Relaxed point defects in SiC (P63mc)

Each is one defect in a periodic cell, named by the atoms that it adds and removes. Nearby atoms may have rearranged, and its site needn't be the most stable one. Unless it was free, the lattice is the bulk crystal's, which may come from another functional.

F in place of one C atom (C47FSi48, charge +1), loosely relaxed in r2SCAN:
96
Lattice="0 0 10.0763 9.2329 5.3306 0 0 10.6612 0" pbc="T T T"
Si 1.529 2.661 0.008
Si 4.618 2.671 0.007
Si 0.001 5.339 0.007
Si 3.08 5.326 0.006
Si 6.158 5.331 0.019
Si 4.625 7.999 0.007
Si 7.703 8.007 0.019
Si 6.17 10.671 0.005
Si 7.7 13.351 0.006
F 0.559 10.349 1.376
C 1.474 2.6 1.905
C 4.603 2.674 1.895
C 3.05 5.31 1.89
C 6.102 5.358 1.9
C 1.563 7.957 1.875
C 4.607 8.007 1.894
C 7.649 8.036 1.9
C 3.134 10.666 1.877
C 6.175 10.702 1.889
C 9.225 10.678 1.894
C 7.723 13.425 1.902
Si 3.062 1.777 2.529
Si 1.508 4.424 2.524
Si 4.59 4.442 2.532
Si 3.091 7.072 2.524
Si 6.128 7.129 2.532
Si 1.769 9.646 2.539
Si 4.665 9.785 2.523
Si 7.687 9.803 2.531
Si 6.161 12.487 2.526
Si 9.227 12.46 2.527
Si 7.617 4.563 2.625
Si 9.095 7.122 2.625
C 3.069 1.79 4.418
C 1.53 4.452 4.415
C 4.606 4.452 4.424
C 3.077 7.11 4.413
C 6.149 7.118 4.428
C 1.53 9.785 4.373
C 4.621 9.781 4.413
C 7.687 9.786 4.423
C 9.221 12.449 4.416
C 6.146 12.451 4.416
C 7.662 4.45 4.481
C 9.218 7.14 4.482
Si 4.612 2.679 5.047
Si 3.07 5.335 5.047
Si 9.216 5.347 5.035
Si 1.534 7.986 5.026
Si 4.613 8.004 5.045
Si 3.091 10.679 5.027
Si 6.155 10.676 5.046
Si 9.227 10.669 5.045
Si 1.539 2.691 5.051
Si 6.13 5.347 5.071
Si 7.675 8.019 5.07
Si 7.678 13.326 5.05
C 1.545 2.686 6.926
C 4.618 2.674 6.934
C -0.001 5.336 6.932
C 3.081 5.336 6.934
C 1.549 7.996 6.904
C 4.618 8.003 6.932
C 0.015 10.662 6.93
C 3.091 10.664 6.905
C 6.16 10.667 6.933
C 7.686 13.323 6.926
C 6.151 5.343 6.953
C 7.689 8.005 6.952
Si 1.575 0.913 7.508
Si 0.003 8.855 7.507
Si 3.082 8.89 7.544
Si 0.003 3.563 7.567
Si 3.082 3.563 7.569
Si 6.156 3.56 7.567
Si 1.543 6.218 7.553
Si 4.614 6.23 7.574
Si 7.692 6.229 7.55
Si 6.152 8.894 7.573
Si 4.628 11.559 7.554
Si 7.697 11.555 7.568
C 1.547 6.213 9.447
C 0.017 8.845 9.388
C 3.089 8.886 9.442
C 1.593 11.569 9.39
C 4.635 11.558 9.448
C 0.003 3.559 9.462
C 3.075 3.551 9.467
C 6.16 3.564 9.462
C 4.626 6.223 9.467
C 7.731 6.208 9.483
C 6.165 8.887 9.465
C 7.703 11.568 9.465
Si 0.074 10.628 9.753
Si 1.561 7.978 10.05
Si 3.113 10.661 10.052

F in place of one C atom (C47FSi48, charge -1), loosely relaxed in r2SCAN:
96
Lattice="0 0 10.0763 9.2329 5.3306 0 0 10.6612 0" pbc="T T T"
Si 1.517 2.626 0.024
Si 4.594 2.656 0.013
Si 9.023 5.227 0.048
Si 3.046 5.317 0.017
Si 4.601 7.982 0.008
Si 3.047 10.644 0.034
Si 6.138 10.647 0.019
Si 9.212 10.666 0.001
C 7.629 7.97 1.833
C 1.618 2.678 1.869
C 3.041 5.34 1.898
C 6.078 5.332 1.855
C 0.004 5.395 1.859
C 1.531 8.038 1.895
C 4.613 7.991 1.895
C 3.187 10.639 1.914
C 6.199 10.652 1.901
C 4.622 13.325 1.896
C 7.67 13.288 1.858
Si 7.646 4.44 2.293
F 0.683 10.859 2.35
Si 1.467 4.429 2.548
Si 4.576 4.436 2.513
Si 3.078 7.096 2.521
Si 6.145 7.092 2.497
Si 7.785 9.738 2.541
Si 4.697 9.761 2.531
Si 3.098 12.429 2.521
Si 6.151 12.423 2.513
Si 9.221 12.462 2.504
Si 0.008 2.419 2.727
Si 1.807 9.698 2.652
C 7.734 15.124 4.288
C 1.553 4.448 4.445
C 4.619 4.437 4.406
C 0.009 7.109 4.404
C 3.087 7.099 4.418
C 6.164 7.109 4.4
C 4.635 9.77 4.432
C 7.686 9.786 4.436
C 3.077 12.428 4.429
C 6.157 12.445 4.407
C 0.006 1.805 4.471
C 1.6 9.736 4.481
Si 0.002 5.328 5.044
Si 3.088 5.325 5.045
Si 6.178 5.325 4.984
Si 4.627 7.991 5.038
Si 0.018 10.661 4.996
Si 6.16 10.672 5.049
Si 4.619 13.325 5.036
Si 7.704 13.346 4.988
Si 1.551 2.672 5.089
Si 1.553 7.966 5.067
Si 7.688 8.014 5.068
Si 3.107 10.663 5.087
C 3.071 5.318 6.932
C 6.149 5.316 6.886
C 1.536 7.977 6.94
C 4.608 7.989 6.926
C 7.677 7.998 6.942
C 6.134 10.662 6.934
C 9.225 10.656 6.933
C 4.606 13.318 6.928
C 7.682 13.326 6.891
C 9.215 15.973 6.904
C 1.534 2.646 6.974
C 3.065 10.658 6.97
Si 4.607 6.208 7.545
Si 7.674 6.208 7.53
Si 7.679 11.544 7.543
Si 6.147 14.208 7.543
Si 9.218 14.198 7.541
Si 3.073 3.545 7.578
Si 1.533 6.206 7.571
Si 3.071 8.873 7.574
Si 6.138 8.885 7.568
Si 9.223 8.878 7.578
Si 1.499 11.519 7.609
Si 4.605 11.548 7.584
C 6.136 3.543 9.441
C 4.575 6.212 9.435
C 7.62 6.217 9.403
C 7.664 11.523 9.428
C 9.2 14.157 9.422
C 3.057 3.537 9.461
C 1.523 6.212 9.457
C 3.062 8.873 9.464
C 6.126 8.881 9.452
C 9.216 8.873 9.47
C 1.44 11.48 9.542
C 4.588 11.541 9.473
Si 6.097 5.332 10.053
Si 1.518 7.993 10.074
Si 7.661 7.978 10.062
Si 7.667 13.28 10.056

F in place of one C atom (C47FSi48, atomic moments summing to 0.3 μB), loosely relaxed in r2SCAN:
96
Lattice="0 0 10.0763 9.2329 5.3306 0 0 10.6612 0" pbc="T T T"
Si 0.013 0.019 0.015
Si 6.16 5.333 0
Si 1.547 7.998 0.005
Si 4.622 8.002 0.002
Si 7.717 7.999 0.013
Si 6.161 10.667 0.003
Si 7.701 13.326 0.003
C 1.64 2.725 1.787
C 0.026 0.045 1.926
C 0.011 5.338 1.871
C 6.174 5.341 1.891
C 3.108 5.357 1.859
C 1.552 8.008 1.892
C 4.637 8.006 1.887
C 7.746 7.997 1.923
C 3.088 10.667 1.872
C 6.172 10.666 1.89
C 4.654 13.34 1.86
C 7.712 13.338 1.888
Si 0.168 1.877 2.513
Si 1.573 4.477 2.47
Si 4.63 4.45 2.502
Si 7.711 4.455 2.523
Si 0.011 7.111 2.512
Si 3.092 7.123 2.513
Si 6.176 7.115 2.522
Si 1.545 9.789 2.518
Si 4.624 9.781 2.512
Si 7.711 9.772 2.516
Si 6.174 12.442 2.513
Si 3.123 12.451 2.471
C 4.605 4.436 4.396
C 1.553 4.482 4.36
C 3.051 7.121 4.407
C 6.078 7.09 4.412
C 7.7 9.749 4.413
C 1.514 9.792 4.417
C 4.591 9.772 4.406
C 3.114 12.432 4.361
C 6.148 12.405 4.408
C 9.22 12.42 4.407
C 7.641 15.038 4.415
Si 1.566 2.685 4.857
F 8.594 6.725 4.899
Si 0.008 5.315 5.028
Si 3.078 5.341 5.019
Si 6.124 5.312 5.041
Si 1.514 7.985 5.046
Si 4.57 8.007 5.046
Si 6.133 10.641 5.047
Si 3.066 10.677 5.028
Si 4.622 13.322 5.019
Si 7.675 13.275 5.044
Si 7.399 8.096 5.18
Si 9.165 15.704 5.176
C 1.499 2.642 6.811
C 3.07 5.33 6.898
C 6.148 5.325 6.924
C 1.528 7.984 6.931
C 4.592 7.996 6.932
C 3.067 10.66 6.912
C 6.139 10.659 6.931
C 9.227 10.652 6.912
C 4.612 13.32 6.899
C 7.684 13.305 6.931
C 7.65 7.997 6.985
C 9.212 15.946 6.985
Si 1.524 0.888 7.525
Si 3.062 3.544 7.484
Si 1.538 6.208 7.549
Si 4.607 6.219 7.549
Si 9.227 8.871 7.525
Si 4.606 11.553 7.549
Si 6.151 14.205 7.55
Si 7.68 6.208 7.591
Si 3.063 8.881 7.556
Si 6.122 8.892 7.582
Si 7.685 11.537 7.556
Si 9.224 14.179 7.589
C 1.546 0.9 9.425
C 0.015 3.554 9.425
C 3.097 3.565 9.384
C 1.546 6.223 9.443
C 4.628 6.228 9.442
C 3.081 8.889 9.449
C 7.7 11.55 9.448
C 4.623 11.553 9.443
C 6.169 14.219 9.442
C 7.7 6.222 9.473
C 0.008 8.885 9.477
C 6.161 8.891 9.473
Si 1.572 2.685 10.015
Si 4.626 2.674 10.046
Si 3.091 5.335 10.046
Si 0.007 5.33 10.058
Si 3.08 10.668 10.059

F in place of one C atom (C47FSi48, charge +2, atomic moments summing to 0.4 μB), loosely relaxed in r2SCAN:
96
Lattice="0 0 10.0763 9.2329 5.3306 0 0 10.6612 0" pbc="T T T"
Si 0.002 5.333 0
Si 4.621 7.992 0
Si 3.087 10.65 0
Si 4.614 13.321 0.001
F 8.872 5.222 1.585
C 1.568 2.674 1.885
C 0.009 5.336 1.89
C 3.08 5.334 1.883
C 6.131 5.332 1.876
C 1.542 7.995 1.887
C 4.63 7.994 1.89
C 7.704 7.983 1.883
C 3.118 10.673 1.889
C 6.169 10.653 1.884
C 4.62 13.325 1.891
C 7.695 13.31 1.875
Si 4.593 4.433 2.525
Si 1.551 4.474 2.532
Si 0.007 7.105 2.533
Si 3.099 7.098 2.53
Si 6.155 7.106 2.532
Si 4.653 9.764 2.532
Si 7.702 9.791 2.528
Si 3.097 12.439 2.54
Si 6.141 12.418 2.526
Si 0.031 2.04 2.631
Si 7.501 4.333 2.551
Si 1.777 9.668 2.633
C 0.012 1.791 4.44
C 1.549 4.443 4.42
C 4.622 4.441 4.413
C 0.01 7.106 4.418
C 3.087 7.103 4.418
C 6.161 7.11 4.416
C 4.629 9.774 4.422
C 7.701 9.775 4.415
C 3.087 12.437 4.425
C 6.162 12.437 4.413
C 7.709 15.109 4.381
C 1.571 9.763 4.455
Si 0.009 5.327 5.048
Si 3.088 5.329 5.05
Si 6.148 5.34 5.037
Si 4.621 7.998 5.048
Si 0.016 10.66 5.022
Si 6.165 10.663 5.049
Si 4.628 13.328 5.048
Si 7.704 13.31 5.037
Si 1.571 2.678 5.066
Si 1.553 7.971 5.062
Si 7.68 8.011 5.057
Si 3.111 10.672 5.071
C 1.545 2.665 6.943
C 0.004 5.329 6.93
C 3.08 5.327 6.933
C 6.154 5.326 6.915
C 1.547 7.987 6.937
C 4.62 7.996 6.931
C 7.696 8.003 6.929
C 3.086 10.661 6.948
C 6.158 10.661 6.932
C 4.621 13.325 6.931
C 7.693 13.324 6.917
C 9.232 15.989 6.914
Si 7.678 6.228 7.519
Si 0.002 8.864 7.524
Si 1.547 11.55 7.544
Si 0.004 3.558 7.559
Si 3.089 3.555 7.565
Si 1.543 6.211 7.564
Si 4.615 6.22 7.553
Si 3.086 8.88 7.563
Si 6.154 8.887 7.562
Si 7.698 11.544 7.554
Si 4.626 11.553 7.567
Si 6.156 14.212 7.551
C 4.611 6.219 9.448
C 7.668 6.226 9.418
C 7.695 11.544 9.45
C 6.154 14.211 9.448
C 9.229 14.194 9.434
C 3.078 3.549 9.458
C 0.004 3.553 9.455
C 1.538 6.22 9.458
C 3.081 8.883 9.458
C 6.16 8.881 9.457
C 1.527 11.541 9.477
C 4.615 11.548 9.459
Si 9.194 5.314 9.822
Si 1.537 2.674 10.07
Si 3.075 5.329 10.071
Si 6.132 5.323 10.055
Si 1.55 7.994 10.069
Si 7.699 8.002 10.061
Si 6.156 10.657 10.071
Si 7.68 13.311 10.057

F in place of one C atom (C91FSi92, charge +3), relaxed in r2SCAN:
184
Lattice="1.5388 7.9959 10.0763 10.7717 7.9959 0 -9.2329 10.6612 0" pbc="T T T"
Si 6.155 5.334 0.002
Si -4.616 7.994 0
Si -1.544 7.993 0.004
Si 1.542 7.992 0.003
Si 4.617 7.995 -0.001
Si -3.079 10.657 0.002
Si -0.001 10.66 0.003
Si 3.079 10.656 0.001
Si -4.615 13.321 0
Si -1.539 13.323 0.002
Si 1.536 13.321 0.003
Si 4.619 13.322 0.002
Si -0.004 15.988 -0.001
Si 3.079 15.99 0
C 1.544 2.666 1.893
C -0.001 5.327 1.891
C 3.075 5.326 1.887
C -4.618 7.994 1.887
C -1.539 7.993 1.889
C 1.538 7.993 1.888
C 4.616 7.994 1.888
C 7.694 7.994 1.891
C -6.156 10.659 1.891
C -3.078 10.659 1.888
C 0.001 10.661 1.886
C 3.078 10.661 1.887
C 6.157 10.66 1.888
C 9.227 10.663 1.894
C -4.619 13.325 1.889
C -1.538 13.326 1.887
C 1.538 13.326 1.887
C 4.615 13.325 1.888
C 7.694 13.323 1.889
C -3.079 15.99 1.889
C 0.001 15.992 1.888
C 3.076 15.991 1.888
C 1.539 18.651 1.895
Si 10.772 9.773 2.223
Si -1.541 4.456 2.505
Si 1.538 4.456 2.505
Si -3.079 7.109 2.514
Si 0 7.111 2.517
Si 3.077 7.108 2.513
Si 6.149 7.104 2.518
Si -4.611 9.767 2.518
Si -1.538 9.772 2.517
Si 1.539 9.771 2.516
Si 4.613 9.77 2.514
Si 7.68 9.765 2.505
Si -6.142 12.428 2.506
Si -3.074 12.434 2.514
Si 0 12.435 2.52
Si 3.077 12.435 2.52
Si 6.152 12.438 2.516
Si -4.616 15.103 2.516
Si -1.541 15.1 2.516
Si 1.538 15.098 2.519
Si 4.619 15.1 2.517
Si -0.013 17.76 2.506
Si 3.09 17.758 2.506
C 1.53 4.442 4.407
C 0 7.102 4.412
C 3.075 7.109 4.409
C -4.618 9.772 4.413
C -1.537 9.771 4.411
C 1.539 9.77 4.411
C 4.612 9.766 4.41
C 7.698 9.763 4.407
C -6.161 12.428 4.407
C -3.076 12.433 4.41
C -0.002 12.435 4.414
C 3.076 12.436 4.414
C 6.154 12.437 4.414
C 9.24 12.44 4.407
C -4.616 15.103 4.413
C -1.545 15.1 4.412
C 1.538 15.097 4.416
C 4.622 15.1 4.412
C 7.697 15.107 4.41
C -3.076 17.769 4.413
C -0.008 17.773 4.409
C 3.084 17.771 4.408
F 1.554 20.462 4.392
Si -1.537 8 5.038
Si 1.536 7.999 5.036
Si 4.615 7.994 5.04
Si -3.073 10.656 5.039
Si 0.001 10.658 5.036
Si 3.072 10.661 5.036
Si 6.117 10.67 5.043
Si -4.583 13.334 5.045
Si -1.536 13.32 5.041
Si 1.537 13.314 5.04
Si 4.61 13.322 5.04
Si 7.665 13.353 5.045
Si -0.009 15.949 5.048
Si 3.086 15.948 5.047
Si -6.13 16.015 5.044
Si -3.077 15.993 5.042
Si 6.157 15.992 5.041
Si -0.001 5.347 5.055
Si 8.986 10.804 5.136
Si 1.539 18.357 5.143
Si -1.556 18.648 5.056
Si 4.633 18.646 5.056
Si 3.312 21.458 5.132
C 1.539 7.996 6.924
C -3.076 10.661 6.925
C 0.001 10.661 6.925
C 3.079 10.66 6.925
C 6.154 10.659 6.926
C -4.615 13.323 6.927
C -1.541 13.324 6.927
C 1.538 13.324 6.927
C 4.619 13.325 6.926
C 7.696 13.328 6.927
C 10.771 13.33 6.929
C -6.158 15.992 6.927
C -3.08 15.991 6.927
C -0.004 15.988 6.929
C 3.079 15.987 6.929
C 6.159 15.991 6.926
C 9.235 15.994 6.924
C -4.62 18.655 6.925
C -1.544 18.655 6.929
C 1.538 18.663 6.929
C 4.619 18.653 6.928
C 0.008 21.316 6.927
C 3.067 21.315 6.926
Si 1.539 11.549 7.549
Si -0.001 8.886 7.55
Si 3.077 8.885 7.55
Si -1.538 11.547 7.553
Si 4.612 11.552 7.555
Si 7.666 11.566 7.577
Si -3.074 14.215 7.561
Si -0.002 14.204 7.56
Si 3.079 14.204 7.559
Si 6.152 14.218 7.561
Si 9.23 14.227 7.562
Si 1.539 16.841 7.581
Si -7.693 16.888 7.558
Si -4.615 16.882 7.56
Si -1.546 16.873 7.563
Si 4.624 16.871 7.562
Si 7.696 16.881 7.558
Si -3.089 19.542 7.562
Si -0.021 19.533 7.565
Si 3.097 19.532 7.565
Si 6.164 19.54 7.562
Si 1.538 22.232 7.564
Si 4.643 22.223 7.576
C 3.079 8.883 9.449
C 1.54 11.55 9.449
C 10.771 16.88 9.45
C 0 19.544 9.445
C 3.076 19.543 9.445
C 1.538 22.208 9.445
C -1.543 11.552 9.452
C 4.622 11.55 9.451
C -3.08 14.214 9.452
C -0.002 14.213 9.453
C 3.078 14.212 9.452
C 6.157 14.214 9.452
C 9.234 14.215 9.453
C -4.618 16.878 9.452
C -1.539 16.879 9.451
C 1.538 16.879 9.457
C 4.616 16.877 9.451
C 7.694 16.88 9.453
C -3.078 19.543 9.452
C 6.153 19.544 9.452
C -1.537 22.21 9.455
C 4.613 22.207 9.455
C 3.076 24.87 9.453
Si 1.539 7.988 10.036
Si -0.008 10.667 10.036
Si 3.086 10.665 10.036
Si -1.542 13.33 10.074
Si 1.538 13.331 10.07
Si 4.619 13.33 10.073
Si 9.228 15.991 10.069
Si -4.613 18.651 10.071
Si 7.69 18.656 10.073

F in place of one C atom (C47FSi48, charge +3), relaxed in HSE06:
96
Lattice="0 0 10.0763 9.2329 5.3306 0 0 10.6612 0" pbc="T T T"
Si 1.546 7.992 -0.001
Si 4.612 7.992 -0.001
Si 6.156 10.668 -0.001
Si 7.689 13.323 -0.001
C 1.546 2.669 1.888
C 4.615 2.665 1.888
C 0.001 5.33 1.89
C 3.078 5.328 1.887
C 6.156 5.33 1.891
C 1.538 7.997 1.888
C 4.619 7.996 1.888
C 7.689 7.999 1.892
C 0.001 10.656 1.893
C 3.078 10.661 1.89
C 6.156 10.66 1.888
C 7.696 13.327 1.888
Si 0.001 1.778 2.221
Si 4.614 4.44 2.512
Si 1.539 4.457 2.502
Si -0.001 7.109 2.512
Si 3.078 7.106 2.506
Si 6.141 7.099 2.501
Si 1.551 9.763 2.502
Si 4.618 9.771 2.512
Si 7.693 9.788 2.502
Si 3.091 12.43 2.502
Si 6.154 12.438 2.506
Si 7.681 15.094 2.502
F 0.017 1.802 4.39
C 1.533 4.444 4.405
C 4.622 4.445 4.411
C 7.689 4.445 4.405
C 0 7.101 4.411
C 3.079 7.106 4.403
C 6.158 7.1 4.404
C 1.545 9.775 4.405
C 4.611 9.775 4.411
C 7.7 9.776 4.405
C 3.075 12.431 4.405
C 6.154 12.438 4.403
Si 3.104 5.348 5.046
Si 1.545 7.962 5.047
Si 4.588 8.007 5.047
Si 6.13 10.681 5.046
Si 4.644 13.339 5.046
Si 7.69 13.292 5.047
Si 1.775 2.802 5.129
Si 0.001 5.34 5.054
Si 6.148 5.325 5.055
Si 7.45 8.138 5.134
Si 0.001 10.366 5.138
Si 3.087 10.656 5.054
C 0.001 0.007 6.927
C 1.531 2.66 6.925
C 0.001 5.333 6.926
C 3.08 5.332 6.926
C 6.154 5.328 6.927
C 1.541 7.993 6.926
C 4.615 7.994 6.926
C 7.703 7.991 6.925
C 3.082 10.659 6.926
C 6.155 10.663 6.925
C 4.619 13.326 6.926
C 7.693 13.324 6.926
Si 0.002 3.576 7.558
Si 3.107 3.569 7.574
Si 1.543 6.218 7.566
Si 4.617 6.22 7.566
Si 7.676 6.208 7.558
Si 0.002 8.849 7.577
Si 3.078 8.882 7.566
Si 6.128 8.901 7.575
Si 1.56 11.538 7.558
Si 7.693 11.549 7.566
Si 4.619 11.552 7.566
Si 6.158 14.212 7.567
C 0.002 3.555 9.443
C 7.696 6.219 9.443
C 1.542 11.549 9.443
C 3.084 3.556 9.455
C 6.158 3.554 9.454
C 1.541 6.219 9.454
C 4.62 6.219 9.454
C 0.002 8.88 9.457
C 3.08 8.884 9.454
C 6.154 8.887 9.456
C 7.696 11.549 9.454
C 4.618 11.55 9.454
Si 1.548 2.67 10.037
Si 7.688 8 10.037
Si 0.001 10.653 10.038
Si 0.001 5.337 10.071
Si 3.079 5.337 10.075
Si 6.151 5.327 10.072
Si 3.085 10.657 10.072
Si 4.623 13.323 10.075

F in place of one C atom (C47FSi48, charge +2, atomic moments summing to 0.4 μB), loosely relaxed in HSE06:
96
Lattice="0 0 10.0763 9.2329 5.3306 0 0 10.6612 0" pbc="T T T"
Si 0.001 5.326 -0.001
Si 6.148 5.318 0.004
Si 1.543 7.985 0.007
Si 4.612 7.986 0.006
Si 3.081 10.651 0
Si 6.155 10.658 0.007
Si 7.689 13.315 0.007
C 1.567 2.674 1.853
C 0.001 5.324 1.893
C 3.082 5.326 1.884
C 6.154 5.321 1.896
C 1.541 7.99 1.895
C 4.621 7.99 1.893
C 7.699 7.989 1.901
C 0.004 10.658 1.903
C 3.079 10.652 1.894
C 6.158 10.654 1.895
C 4.621 13.321 1.884
C 7.697 13.321 1.894
Si 0.031 1.788 2.278
Si 4.613 4.432 2.517
Si 1.546 4.451 2.498
Si 0 7.103 2.52
Si 3.08 7.101 2.516
Si 6.147 7.092 2.512
Si 1.547 9.759 2.516
Si 4.619 9.764 2.52
Si 7.694 9.775 2.514
Si 3.095 12.428 2.498
Si 6.157 12.431 2.516
Si 7.683 15.092 2.514
F 0.269 1.946 4.123
C 1.541 4.449 4.402
C 4.61 4.431 4.413
C 3.072 7.104 4.411
C 6.131 7.081 4.411
C 1.538 9.765 4.417
C 4.609 9.764 4.417
C 7.695 9.763 4.417
C 3.089 12.424 4.401
C 6.154 12.422 4.412
C 9.227 12.425 4.416
C 7.666 15.081 4.412
Si 3.093 5.342 5.043
Si 4.639 13.322 5.043
Si 1.741 2.775 5.087
Si -0.001 5.329 5.053
Si 6.136 5.31 5.055
Si 1.536 7.966 5.051
Si 4.585 7.996 5.05
Si 3.082 10.648 5.053
Si 6.135 10.662 5.051
Si 7.685 13.287 5.05
Si 7.442 8.105 5.16
Si 9.208 15.71 5.161
C 1.519 2.646 6.905
C 3.073 5.324 6.924
C 6.151 5.32 6.932
C 1.536 7.986 6.933
C 4.611 7.985 6.932
C 3.075 10.651 6.929
C 6.152 10.651 6.933
C 9.23 10.652 6.929
C 4.615 13.313 6.924
C 7.688 13.315 6.933
C 7.684 7.983 6.965
C 9.223 15.974 6.969
Si 3.095 3.555 7.554
Si 1.539 6.21 7.567
Si 4.612 6.21 7.567
Si 7.676 6.199 7.58
Si 3.074 8.872 7.568
Si 6.127 8.889 7.586
Si 9.228 8.89 7.561
Si 1.547 11.529 7.561
Si 4.616 11.541 7.566
Si 7.69 11.541 7.569
Si 6.152 14.202 7.567
Si 9.229 14.175 7.587
C 0.003 3.546 9.447
C 3.086 3.55 9.436
C 1.541 11.543 9.448
C 1.539 6.212 9.457
C 4.618 6.213 9.456
C 7.69 6.209 9.464
C 0.001 8.87 9.471
C 3.078 8.878 9.459
C 6.151 8.88 9.469
C 4.617 11.541 9.457
C 7.695 11.541 9.459
C 6.157 14.207 9.456
Si 1.556 2.666 10.035
Si 3.079 5.327 10.071
Si 7.689 7.99 10.058
Si 0 10.648 10.059
Si 4.621 13.317 10.071

F in place of one C atom (C47FSi48, charge +1), relaxed in HSE06:
96
Lattice="0 0 10.0763 9.2329 5.3306 0 0 10.6612 0" pbc="T T T"
Si 1.511 2.67 0.023
Si 4.61 2.671 0.012
Si 3.066 5.341 0.015
Si 9.215 5.352 0.022
Si 1.529 8 0.012
Si 3.067 10.666 0.012
Si 7.68 13.332 0.015
C 7.591 8.054 1.808
C 1.477 2.667 1.937
C 4.588 2.678 1.896
C 3.054 5.341 1.903
C 6.138 5.338 1.889
C 9.197 5.382 1.934
C 1.513 8.014 1.896
C 4.575 8.012 1.87
C 3.053 10.675 1.906
C 6.119 10.688 1.871
C 9.218 10.671 1.89
C 7.673 13.34 1.903
Si 3.05 1.79 2.528
Si 1.516 4.443 2.526
Si 4.597 4.452 2.52
Si 7.68 4.458 2.524
Si 3.049 7.119 2.517
Si 6.098 7.122 2.482
Si 9.062 7.202 2.513
Si 1.511 9.789 2.526
Si 4.596 9.783 2.514
Si 7.651 9.812 2.482
Si 9.213 12.447 2.52
Si 6.13 12.455 2.516
C 1.525 4.406 4.432
C 4.624 4.443 4.418
C 7.715 4.472 4.431
C 0.002 7.1 4.418
C 3.07 7.089 4.413
C 6.106 7.101 4.375
C 1.576 9.719 4.425
C 4.623 9.768 4.41
C 7.674 9.816 4.374
C 3.147 12.433 4.427
C 6.171 12.455 4.412
F 0.631 1.429 4.888
Si 7.646 8.021 4.864
Si 6.149 5.347 5.046
Si 4.598 7.991 5.031
Si 6.151 10.678 5.031
Si 9.216 10.656 5.046
Si 3.094 5.328 5.055
Si 1.552 7.947 5.052
Si 3.108 10.644 5.054
Si 4.666 13.339 5.053
Si 7.705 13.313 5.053
Si 1.79 2.736 5.171
Si 0.061 10.41 5.167
C 7.738 7.972 6.82
C 3.083 5.326 6.94
C 6.158 5.334 6.927
C 1.54 7.984 6.94
C 4.616 7.99 6.912
C 3.082 10.658 6.935
C 6.159 10.664 6.912
C 9.231 10.659 6.927
C 4.628 13.33 6.941
C 7.7 13.325 6.938
C 1.58 2.675 6.985
C 0.013 10.626 6.98
Si 0.003 3.554 7.542
Si 7.696 6.22 7.542
Si 6.169 8.877 7.498
Si 3.111 3.569 7.614
Si 1.542 6.212 7.569
Si 4.62 6.223 7.563
Si 0.004 8.852 7.61
Si 3.081 8.879 7.563
Si 1.56 11.54 7.597
Si 4.622 11.549 7.564
Si 7.692 11.547 7.563
Si 6.163 14.218 7.569
C 7.685 6.235 9.439
C 6.133 8.899 9.394
C 9.217 8.888 9.44
C 1.529 0.895 9.478
C 3.069 3.561 9.493
C 6.149 3.562 9.459
C 1.53 6.223 9.46
C 4.608 6.224 9.457
C 3.063 8.893 9.453
C 4.602 11.559 9.454
C 7.686 11.558 9.456
C 9.223 14.222 9.489
Si 7.654 8.02 10.027
Si 6.149 5.338 10.073
Si 4.602 8.007 10.057
Si 6.139 10.669 10.058
Si 9.222 10.665 10.074

F in place of one C atom (C47FSi48, atomic moments summing to 0.2 μB), relaxed in HSE06:
96
Lattice="0 0 10.0763 9.2329 5.3306 0 0 10.6612 0" pbc="T T T"
Si 0.014 0.022 0.016
Si 6.164 5.335 0.002
Si 1.548 7.997 0.002
Si 4.623 7.999 0
Si 7.72 7.997 0.016
Si 6.161 10.669 0.002
Si 7.7 13.33 0.001
C 1.637 2.723 1.787
C 0.031 0.047 1.927
C 0.009 5.337 1.872
C 6.175 5.341 1.893
C 3.108 5.353 1.857
C 1.554 8.005 1.89
C 4.64 8.006 1.886
C 7.75 8 1.926
C 3.087 10.666 1.873
C 6.17 10.67 1.89
C 4.651 13.343 1.857
C 7.714 13.342 1.886
Si 0.168 1.876 2.522
Si 1.572 4.477 2.47
Si 4.631 4.451 2.505
Si 7.714 4.458 2.523
Si 0.011 7.111 2.512
Si 3.094 7.12 2.51
Si 6.18 7.117 2.523
Si 1.546 9.785 2.52
Si 4.625 9.781 2.512
Si 7.708 9.774 2.52
Si 6.173 12.446 2.509
Si 3.123 12.45 2.47
C 4.602 4.435 4.399
C 1.546 4.476 4.36
C 3.049 7.115 4.403
C 6.078 7.092 4.415
C 1.517 9.791 4.42
C 4.596 9.769 4.407
C 7.699 9.752 4.417
C 3.108 12.429 4.36
C 6.145 12.41 4.403
C 9.219 12.423 4.407
C 7.643 15.04 4.417
Si 1.558 2.679 4.852
F 8.594 6.725 4.9
Si 0.007 5.319 5.032
Si 3.072 5.337 5.02
Si 6.122 5.311 5.04
Si 1.517 7.982 5.046
Si 4.564 8.003 5.045
Si 6.132 10.649 5.047
Si 3.071 10.674 5.032
Si 4.617 13.319 5.02
Si 7.672 13.274 5.044
Si 7.405 8.094 5.178
Si 9.169 15.711 5.173
C 1.492 2.638 6.806
C 3.067 5.327 6.9
C 6.149 5.326 6.925
C 1.53 7.987 6.931
C 4.6 7.992 6.931
C 3.069 10.658 6.916
C 6.144 10.657 6.932
C 9.225 10.653 6.917
C 4.609 13.318 6.9
C 7.684 13.312 6.931
C 7.648 8 6.986
C 9.214 15.944 6.984
Si 1.527 0.887 7.524
Si 3.055 3.54 7.478
Si 1.537 6.21 7.547
Si 4.604 6.216 7.548
Si 9.228 8.872 7.525
Si 4.61 11.551 7.548
Si 6.147 14.205 7.548
Si 7.681 6.209 7.588
Si 3.07 8.877 7.555
Si 6.12 8.894 7.59
Si 7.684 11.544 7.555
Si 9.225 14.177 7.593
C 1.547 0.9 9.425
C 0.014 3.555 9.426
C 3.096 3.564 9.379
C 6.168 3.562 9.441
C 1.545 6.221 9.442
C 4.63 6.225 9.441
C 3.083 8.888 9.448
C 4.622 11.553 9.442
C 7.7 11.552 9.449
C 7.702 6.223 9.469
C 0.01 8.888 9.481
C 6.164 8.891 9.481
Si 1.572 2.685 10.012
Si 4.626 2.675 10.042
Si 3.091 5.334 10.042
Si 0.006 5.331 10.059
Si 3.081 10.666 10.058
